Relaxed crystal structures

GdBrF2 (R-3m), relaxed in r2SCAN+rVV10:
{"group": "R-3m", "cell": {"a": 3.989, "c": 31.383}, "sites": [["Gd", "6c", 0, 0, 0.1125], ["Br", "6c", 0, 0, 0.2833], ["F", "6c", 0, 0, 0.1856], ["F", "6c", 0, 0, 0.4511]]}

LiGdF4 (I41/a), relaxed in r2SCAN+rVV10:
{"group": "I4_1/a", "origin": 1, "cell": {"a": 5.178, "c": 10.932}, "sites": [["Li", "4a", 0, 0, 0], ["Gd", "4b", 0, 0, 0.5], ["F", "16f", 0.277, 0.1598, 0.0807]]}

GdGaF6 (R-3), relaxed in r2SCAN+rVV10:
{"group": "R-3", "cell": {"a": 5.138, "c": 14.49}, "sites": [["Ga", "3a", 0, 0, 0], ["Gd", "3b", 0, 0, 0.5], ["F", "18f", 0.296, 0.2985, 0.0764]]}

GdRhF6 (R-3), relaxed in r2SCAN+rVV10:
{"group": "R-3", "cell": {"a": 5.118, "c": 14.862}, "sites": [["Rh", "3a", 0, 0, 0], ["Gd", "3b", 0, 0, 0.5], ["F", "18f", 0.3145, 0.3045, 0.0791]]}

GdAlF6 (R-3), relaxed in r2SCAN+rVV10:
{"group": "R-3", "cell": {"a": 5.101, "c": 14.132}, "sites": [["Al", "3a", 0, 0, 0], ["Gd", "3b", 0, 0, 0.5], ["F", "18f", 0.2841, 0.2904, 0.0744]]}

K2GdF5 (Cmcm), relaxed in r2SCAN+rVV10:
{"group": "Cmcm", "cell": {"a": 6.318, "b": 12.154, "c": 7.109}, "sites": [["Gd", "4c", 0, 0.0325, 0.25], ["K", "8f", 0, 0.3179, 0.0033], ["F", "8e", 0.2255, 0, 0], ["F", "8g", 0.2089, 0.1795, 0.25], ["F", "4c", 0, 0.8525, 0.25]]}

GdSF (P4/nmm), relaxed in r2SCAN+rVV10:
{"group": "P4/nmm", "origin": 2, "cell": {"a": 3.821, "c": 6.83}, "sites": [["Gd", "2c", 0.25, 0.25, 0.2284], ["S", "2c", 0.25, 0.25, 0.6465], ["F", "2a", 0.75, 0.25, 0]]}

GdSbF6 (R3), relaxed in r2SCAN+rVV10:
{"group": "R3", "cell": {"a": 6.078, "c": 9.787}, "sites": [["Sb", "3a", 0, 0, 0], ["Gd", "3a", 0, 0, 0.4924], ["F", "9b", 0.2493, 0.2582, 0.1352], ["F", "9b", 0.6348, 0.6007, 0.9901]]}

GdScF6 (R-3), relaxed in r2SCAN+rVV10:
{"group": "R-3", "cell": {"a": 5.333, "c": 15.113}, "sites": [["Sc", "3a", 0, 0, 0], ["Gd", "3b", 0, 0, 0.5], ["F", "18f", 0.2936, 0.3137, 0.0791]]}

K2GdF5 (I4mm), relaxed in r2SCAN+rVV10:
{"group": "I4mm", "cell": {"a": 7.731, "c": 7.48}, "sites": [["K", "4b", 0, 0.5, 0], ["Gd", "2a", 0, 0, 0.1888], ["F", "2a", 0, 0, 0.911], ["F", "8d", 0.2762, 0, 0.2531]]}

NaGdF4 (P3), relaxed in r2SCAN+rVV10:
{"group": "P3", "cell": {"a": 5.97, "c": 7.17}, "sites": [["Gd", "1b", "1/3", "2/3", 0], ["Gd", "1b", "1/3", "2/3", 0.5131], ["Gd", "1c", "2/3", "1/3", 0.2628], ["Na", "1c", "2/3", "1/3", 0.7648], ["Na", "1a", 0, 0, 0.1608], ["Na", "1a", 0, 0, 0.6612], ["F", "3d", 0.3798, 0.304, 0.0267], ["F", "3d", 0.3755, 0.301, 0.4942], ["F", "3d", 0.6019, 0.6889, 0.2582], ["F", "3d", 0.603, 0.6951, 0.7575]]}
